Relaxed structures from a DFT study of these cases:
- F in place of one Co atom in the top plane of the ferromagnetic Co(0001) surface
- F in place of one Co atom 1.9 Å below the ferromagnetic Co(0001) surface
- F in place of one Co atom 4.0 Å below the ferromagnetic Co(0001) surface

They can include metastable forms, forms that only their symmetry keeps from distorting, and reference structures, such as a clean host or a free molecule. Many lattices were held, and may come from another functional. Learned potentials proposed many of the starting structures, and made any amorphous part.

A slab (53 Co and 1 F atoms, net moment 84.8 μB), relaxed in rev-vdW-DF2 with the first 18 atoms held:
54
Lattice="7.4199 0 0 -3.7099 6.4258 0 0 0 23.5" pbc="T T F"
Co 0 1.428 5.5
Co 2.473 1.428 5.5
Co 4.947 1.428 5.5
Co -1.237 3.57 5.5
Co 1.237 3.57 5.5
Co 3.71 3.57 5.5
Co -2.473 5.712 5.5
Co 0 5.712 5.5
Co 2.473 5.712 5.5
Co 1.237 0.714 7.497
Co 3.71 0.714 7.497
Co 6.183 0.714 7.497
Co 0 2.856 7.497
Co 2.473 2.856 7.497
Co 4.947 2.856 7.497
Co -1.237 4.998 7.497
Co 1.237 4.998 7.497
Co 3.71 4.998 7.497
Co 0.003 1.428 9.517
Co 2.473 1.426 9.515
Co 4.944 1.428 9.517
Co -1.237 3.573 9.515
Co 1.235 3.571 9.514
Co 3.712 3.571 9.514
Co -2.472 5.714 9.516
Co -0.001 5.714 9.516
Co 2.473 5.711 9.516
Co 1.234 0.71 11.507
Co 3.712 0.71 11.508
Co 6.183 0.716 11.486
Co -0.01 2.854 11.501
Co 2.473 2.852 11.482
Co 4.957 2.854 11.501
Co -1.237 4.999 11.49
Co 1.232 5.002 11.497
Co 3.715 5.002 11.497
Co 0.003 1.425 13.507
Co 2.473 1.422 13.53
Co 4.945 1.425 13.506
Co -1.236 3.604 13.544
Co 1.23 3.572 13.48
Co 3.717 3.572 13.48
Co -2.457 5.713 13.539
Co -0.016 5.713 13.539
Co 2.474 5.715 13.499
Co 6.184 0.712 15.44
Co -0.001 2.832 15.42
Co 4.947 2.833 15.42
Co 2.474 2.885 15.394
Co 1.254 4.989 15.418
Co 3.693 4.989 15.418
Co 1.211 0.713 15.526
Co 3.736 0.714 15.526
F 2.475 0.041 16.844

A slab (53 Co and 1 F atoms, net moment 84.8 μB), relaxed in rev-vdW-DF2 with the first 18 atoms held:
54
Lattice="7.4199 0 0 -3.7099 6.4258 0 0 0 23.5" pbc="T T F"
Co 0 1.428 5.5
Co 2.473 1.428 5.5
Co 4.947 1.428 5.5
Co -1.237 3.57 5.5
Co 1.237 3.57 5.5
Co 3.71 3.57 5.5
Co -2.473 5.712 5.5
Co 0 5.712 5.5
Co 2.473 5.712 5.5
Co 1.237 0.714 7.497
Co 3.71 0.714 7.497
Co 6.183 0.714 7.497
Co 0 2.856 7.497
Co 2.473 2.856 7.497
Co 4.947 2.856 7.497
Co -1.237 4.998 7.497
Co 1.237 4.998 7.497
Co 3.71 4.998 7.497
Co 0.002 1.428 9.519
Co 2.473 1.426 9.513
Co 4.945 1.429 9.518
Co -1.237 3.57 9.515
Co 1.236 3.571 9.516
Co 3.712 3.571 9.513
Co -2.473 5.712 9.52
Co 0 5.712 9.515
Co 2.474 5.711 9.519
Co 1.236 0.708 11.504
Co 3.712 0.708 11.5
Co 6.185 0.713 11.489
Co -0.006 2.855 11.501
Co 2.478 2.853 11.481
Co 4.952 2.857 11.5
Co -1.236 4.997 11.484
Co 1.234 5.004 11.501
Co 3.715 5.001 11.504
Co 0.007 1.423 13.517
Co 2.464 1.421 13.51
Co 4.944 1.43 13.497
Co -1.237 3.593 13.534
Co 1.235 3.571 13.482
Co 3.711 3.581 13.51
Co -2.46 5.704 13.536
Co -0.021 5.701 13.534
Co 2.481 5.708 13.517
Co 3.738 0.717 15.427
Co 6.154 0.731 15.435
Co 4.958 2.831 15.427
Co 0.009 2.857 15.419
Co 2.468 2.859 15.408
Co 1.241 4.99 15.419
Co 1.245 0.752 15.512
Co 3.682 4.972 15.512
F -2.57 5.767 16.848

A slab (53 Co and 1 F atoms, net moment 85 μB), relaxed in rev-vdW-DF2 with the first 18 atoms held:
54
Lattice="7.4199 0 0 -3.7099 6.4258 0 0 0 23.5" pbc="T T F"
Co 0 1.428 5.5
Co 2.473 1.428 5.5
Co 4.947 1.428 5.5
Co -1.237 3.57 5.5
Co 1.237 3.57 5.5
Co 3.71 3.57 5.5
Co -2.473 5.712 5.5
Co 0 5.712 5.5
Co 2.473 5.712 5.5
Co 1.237 0.714 7.497
Co 3.71 0.714 7.497
Co 6.183 0.714 7.497
Co 0 2.856 7.497
Co 2.473 2.856 7.497
Co 4.947 2.856 7.497
Co -1.237 4.998 7.497
Co 1.237 4.998 7.497
Co 3.71 4.998 7.497
Co 0 1.428 9.494
Co 2.47 1.426 9.521
Co 4.95 1.426 9.522
Co -1.233 3.568 9.521
Co 1.233 3.568 9.521
Co 3.71 3.57 9.511
Co -2.473 5.715 9.521
Co 0 5.712 9.504
Co 2.473 5.715 9.521
Co 1.227 0.719 11.499
Co 3.71 0.707 11.48
Co 6.193 0.719 11.499
Co 0 2.845 11.499
Co 2.468 2.853 11.501
Co 4.951 2.853 11.501
Co -1.231 5.001 11.48
Co 1.231 5.001 11.479
Co 3.71 5.003 11.501
Co 2.517 1.42 13.505
Co 4.903 1.42 13.505
Co -1.252 3.611 13.505
Co 1.252 3.611 13.505
Co 3.71 3.57 13.508
Co -2.445 5.677 13.505
Co 0 5.711 13.53
Co 2.445 5.677 13.505
F 0 1.424 14.08
Co 1.315 0.667 15.501
Co 3.71 0.704 15.499
Co 6.104 0.667 15.501
Co 0 2.944 15.5
Co 2.481 2.86 15.452
Co 4.938 2.86 15.452
Co -1.229 5.001 15.499
Co 1.229 5.001 15.499
Co 3.71 4.988 15.453

A slab (53 Co and 1 F atoms, net moment 85 μB), relaxed in rev-vdW-DF2 with the first 18 atoms held:
54
Lattice="7.4199 0 0 -3.7099 6.4258 0 0 0 23.5" pbc="T T F"
Co 0 1.428 5.5
Co 2.473 1.428 5.5
Co 4.947 1.428 5.5
Co -1.237 3.57 5.5
Co 1.237 3.57 5.5
Co 3.71 3.57 5.5
Co -2.473 5.712 5.5
Co 0 5.712 5.5
Co 2.473 5.712 5.5
Co 1.237 0.714 7.497
Co 3.71 0.714 7.497
Co 6.183 0.714 7.497
Co 0 2.856 7.497
Co 2.473 2.856 7.497
Co 4.947 2.856 7.497
Co -1.237 4.998 7.497
Co 1.237 4.998 7.497
Co 3.71 4.998 7.497
Co -0.002 1.43 9.512
Co 2.481 1.425 9.523
Co 4.949 1.427 9.51
Co -1.228 3.556 9.5
Co 1.232 3.572 9.527
Co 3.716 3.564 9.523
Co -2.476 5.713 9.484
Co 0.017 5.712 9.499
Co 2.471 5.712 9.512
Co 3.733 0.739 11.504
Co 6.173 0.72 11.503
Co 1.194 0.793 11.503
Co 4.936 2.823 11.504
Co -0.018 2.864 11.501
Co 2.463 2.862 11.502
Co 1.222 5.009 11.501
Co 3.621 4.995 11.503
F -1.684 5.259 11.547
Co -0.005 1.428 13.543
Co 2.482 1.427 13.531
Co 4.952 1.425 13.547
Co 1.229 3.574 13.522
Co 3.715 3.563 13.531
Co 2.471 5.716 13.543
Co -1.23 3.549 13.561
Co -2.477 5.715 13.584
Co 0.021 5.716 13.561
Co 1.237 0.717 15.482
Co 3.709 0.715 15.487
Co 6.182 0.715 15.49
Co 0.003 2.856 15.482
Co 2.471 2.857 15.478
Co 4.945 2.856 15.486
Co -1.231 4.994 15.501
Co 1.238 4.995 15.482
Co 3.708 4.995 15.482

A slab (53 Co and 1 F atoms, net moment 85.1 μB), relaxed in rev-vdW-DF2 with the first 18 atoms held:
54
Lattice="7.4199 0 0 -3.7099 6.4258 0 0 0 23.5" pbc="T T F"
Co 0 1.428 5.5
Co 2.473 1.428 5.5
Co 4.947 1.428 5.5
Co -1.237 3.57 5.5
Co 1.237 3.57 5.5
Co 3.71 3.57 5.5
Co -2.473 5.712 5.5
Co 0 5.712 5.5
Co 2.473 5.712 5.5
Co 1.237 0.714 7.497
Co 3.71 0.714 7.497
Co 6.183 0.714 7.497
Co 0 2.856 7.497
Co 2.473 2.856 7.497
Co 4.947 2.856 7.497
Co -1.237 4.998 7.497
Co 1.237 4.998 7.497
Co 3.71 4.998 7.497
Co -0.003 1.429 9.51
Co 2.473 1.417 9.52
Co 4.949 1.429 9.51
Co -1.237 3.581 9.527
Co 1.233 3.569 9.525
Co 3.714 3.568 9.524
Co -2.478 5.706 9.495
Co 0.005 5.706 9.494
Co 2.473 5.715 9.505
Co 1.197 0.736 11.49
Co 3.749 0.736 11.49
Co 6.183 0.715 11.502
Co 0.002 2.836 11.495
Co 2.473 2.843 11.498
Co 4.944 2.836 11.495
Co 1.286 4.993 11.489
Co 3.661 4.993 11.489
F -1.236 5.334 11.893
Co -0.005 1.433 13.545
Co 2.473 1.449 13.538
Co 4.951 1.434 13.545
Co 1.231 3.575 13.518
Co 3.715 3.575 13.518
Co 2.473 5.72 13.545
Co -1.237 3.542 13.552
Co -2.511 5.734 13.573
Co 0.037 5.735 13.575
Co 1.236 0.724 15.489
Co 3.708 0.725 15.49
Co 6.183 0.724 15.49
Co 0.002 2.865 15.48
Co 2.472 2.866 15.477
Co 4.943 2.865 15.48
Co -1.237 4.999 15.492
Co 1.239 5.002 15.485
Co 3.706 5.003 15.485
